Relaxed structures: F-43m CdS(110) on I4/mmm SrO2(001)

3 cells of CdS(110) on 6 of SrO2(001), with [1-1-2] along [100]; the film is strained by +4.3% and −1.6% in the plane and −1.3% along its normal. The learned potential PET-MAD placed the film on the substrate, for up to three pairs of terminations. DFT then relaxed up to 6 Å on each side of the interface, with the rest of the substrate held and the rest of the film rigid, and the same atoms of each slab alone.

The interface (33 Cd, 72 O, 33 S and 36 Sr atoms), relaxed in r2SCAN+rVV10:
174
Lattice="7.0633 0 0 0 10.595 0 0 0 56" pbc="T T F"
O 3.528 3.525 7.416
O 7.059 3.525 7.416
O 3.528 7.056 7.416
O 7.059 7.056 7.416
O 3.528 10.588 7.416
O 7.059 10.588 7.416
Sr 1.762 1.759 8.214
Sr 5.294 1.759 8.214
Sr 1.762 5.291 8.214
Sr 5.294 5.291 8.214
Sr 1.762 8.822 8.214
Sr 5.294 8.822 8.214
O 3.528 3.525 8.924
O 7.06 3.525 8.924
O 3.528 7.057 8.924
O 7.06 7.057 8.924
O 3.528 10.588 8.924
O 7.06 10.588 8.924
O 1.756 1.771 10.768
O 5.288 1.771 10.768
O 1.756 5.303 10.768
O 5.288 5.303 10.768
O 1.756 8.835 10.768
O 5.288 8.835 10.768
Sr 3.527 0 11.519
Sr 7.059 0 11.519
Sr 3.527 3.532 11.519
Sr 7.059 3.532 11.519
Sr 3.527 7.064 11.519
Sr 7.059 7.064 11.519
O 1.766 1.766 12.259
O 5.298 1.766 12.259
O 1.766 5.298 12.259
O 5.298 5.298 12.259
O 1.766 8.829 12.259
O 5.298 8.829 12.259
O 0 0 14.081
O 3.532 0 14.081
O 0 3.532 14.081
O 3.532 3.532 14.081
O 0 7.063 14.081
O 3.532 7.063 14.081
Sr 1.766 1.766 14.83
Sr 5.298 1.766 14.83
Sr 1.766 5.298 14.83
Sr 5.298 5.298 14.83
Sr 1.766 8.829 14.83
Sr 5.298 8.829 14.83
O 0 0 15.579
O 3.532 0 15.579
O 0 3.532 15.579
O 3.532 3.532 15.579
O 0 7.063 15.579
O 3.532 7.063 15.579
O 1.766 1.766 17.401
O 5.298 1.766 17.401
O 1.766 5.298 17.401
O 5.298 5.298 17.401
O 1.766 8.829 17.401
O 5.298 8.829 17.401
Sr 0 0 18.15
Sr 3.532 0 18.15
Sr 0 3.532 18.15
Sr 3.532 3.532 18.15
Sr 0 7.063 18.15
Sr 3.532 7.063 18.15
O 1.766 1.766 18.899
O 5.298 1.766 18.899
O 1.766 5.298 18.899
O 5.298 5.298 18.899
O 1.766 8.829 18.899
O 5.298 8.829 18.899
O 0 0 20.722
O 3.532 0 20.722
O 0 3.532 20.722
O 3.532 3.532 20.722
O 0 7.063 20.722
O 3.532 7.063 20.722
Sr 1.762 1.768 21.478
Sr 5.302 1.767 21.454
Sr 1.766 5.298 21.459
Sr 5.299 5.305 21.473
Sr 1.775 8.834 21.454
Sr 5.289 8.83 21.472
O 0.006 -0.001 22.21
O 3.526 0.005 22.211
O 3.549 3.535 22.203
O 7.047 3.532 22.212
O 0.017 7.079 22.203
O 3.518 7.067 22.215
O 1.775 1.762 24.05
O 1.742 5.283 23.978
O 5.314 8.808 23.991
O 5.267 1.815 24.054
O 5.288 5.34 24.113
O 1.785 8.936 24.153
Sr 3.505 3.562 24.67
Sr 0.006 7.081 24.668
Sr 3.575 0.018 24.778
Sr 7.043 0.03 24.752
Sr 0.009 3.537 24.818
Sr 3.522 7.065 24.873
O 1.749 5.308 25.474
O 5.317 8.81 25.489
O 1.8 1.743 25.551
O 5.29 1.806 25.557
O 5.314 5.309 25.619
O 1.713 8.818 25.656
S 6.965 3.365 27.918
S 2.245 6.889 27.941
S 4.481 10.45 27.911
Cd 4.779 2.267 28.237
Cd 2.276 9.338 28.174
Cd 0.068 5.772 28.322
Cd 1.037 2.462 29.968
S 3.374 3.451 29.982
Cd 3.365 6.017 29.996
S 5.713 6.986 30.003
Cd 5.628 9.55 29.952
S 0.932 10.501 29.969
Cd 4.532 2.493 32.048
S 6.897 3.452 32.02
S 2.173 6.997 32.044
Cd 2.14 9.564 32.022
S 4.504 10.522 32.041
Cd 6.886 6.018 32.06
Cd 0.985 2.506 34.077
S 3.342 3.467 34.075
Cd 3.34 6.038 34.077
S 5.696 6.999 34.075
Cd 5.694 9.569 34.077
S 0.988 10.531 34.075
Cd 4.517 2.506 36.124
S 6.874 3.467 36.121
Cd 6.871 6.038 36.124
S 2.165 6.999 36.121
Cd 2.163 9.569 36.124
S 4.519 10.531 36.121
Cd 0.985 2.506 38.17
S 3.342 3.467 38.168
Cd 3.34 6.038 38.17
S 5.696 6.999 38.168
Cd 5.694 9.569 38.17
S 0.988 10.531 38.168
Cd 4.517 2.506 40.217
S 6.874 3.467 40.214
Cd 6.871 6.038 40.217
S 2.165 6.999 40.214
Cd 2.163 9.569 40.217
S 4.519 10.531 40.214
Cd 0.985 2.506 42.263
S 3.342 3.467 42.261
Cd 3.34 6.038 42.263
S 5.696 6.999 42.261
Cd 5.694 9.569 42.263
S 0.988 10.531 42.261
Cd 4.54 2.465 44.25
Cd 6.894 5.997 44.25
Cd 2.185 9.528 44.25
S 6.897 3.436 44.332
S 2.188 6.968 44.332
S 4.543 10.5 44.332
S 3.356 3.439 46.301
S 5.71 6.971 46.301
S 1.001 10.503 46.301
Cd 1.01 2.475 46.443
Cd 3.364 6.007 46.443
Cd 5.719 9.539 46.443
Cd 4.835 2.182 47.883
Cd 0.126 5.713 47.883
Cd 2.481 9.245 47.883
S 6.933 3.345 48.504
S 2.224 6.876 48.504
S 4.579 10.408 48.504

The strained slab of F-43m CdS(110) alone (33 Cd and 33 S atoms), relaxed in r2SCAN+rVV10:
66
Lattice="7.0633 0 0 0 10.595 0 0 0 34.56" pbc="T T F"
S 6.897 3.399 6.947
S 2.188 6.931 6.946
S 4.544 10.463 6.946
Cd 4.801 2.236 7.566
Cd 0.091 5.768 7.566
Cd 2.447 9.299 7.565
Cd 0.978 2.531 9.008
Cd 3.332 6.062 9.008
Cd 5.687 9.594 9.007
S 3.324 3.495 9.148
S 5.678 7.026 9.148
S 0.971 10.558 9.147
S 6.865 3.491 11.119
S 2.156 7.023 11.119
S 4.511 10.554 11.118
Cd 4.509 2.52 11.197
Cd 6.863 6.051 11.197
Cd 2.155 9.582 11.197
Cd 0.954 2.562 13.188
S 3.311 3.523 13.185
Cd 3.309 6.093 13.188
S 5.665 7.055 13.185
Cd 5.663 9.625 13.188
S 0.956 10.586 13.185
Cd 4.486 2.562 15.234
S 6.842 3.523 15.232
Cd 6.84 6.093 15.234
S 2.134 7.055 15.232
Cd 2.131 9.625 15.234
S 4.488 10.586 15.232
Cd 0.954 2.562 17.28
S 3.311 3.523 17.278
Cd 3.309 6.093 17.28
S 5.665 7.055 17.278
Cd 5.663 9.625 17.28
S 0.956 10.586 17.278
Cd 4.486 2.562 19.327
S 6.842 3.523 19.325
Cd 6.84 6.093 19.327
S 2.134 7.055 19.325
Cd 2.131 9.625 19.327
S 4.488 10.586 19.325
Cd 0.954 2.562 21.373
S 3.311 3.523 21.371
Cd 3.309 6.093 21.373
S 5.665 7.055 21.371
Cd 5.663 9.625 21.373
S 0.956 10.586 21.371
Cd 4.509 2.521 23.36
S 6.866 3.492 23.442
Cd 6.863 6.052 23.36
S 2.157 7.024 23.442
Cd 2.154 9.584 23.36
S 4.512 10.555 23.442
S 3.325 3.495 25.412
S 5.679 7.027 25.412
S 0.97 10.558 25.412
Cd 0.979 2.531 25.553
Cd 3.333 6.063 25.553
Cd 5.687 9.594 25.553
Cd 4.804 2.237 26.993
Cd 0.095 5.769 26.993
Cd 2.449 9.3 26.993
S 6.902 3.4 27.614
S 2.193 6.932 27.614
S 4.548 10.463 27.614
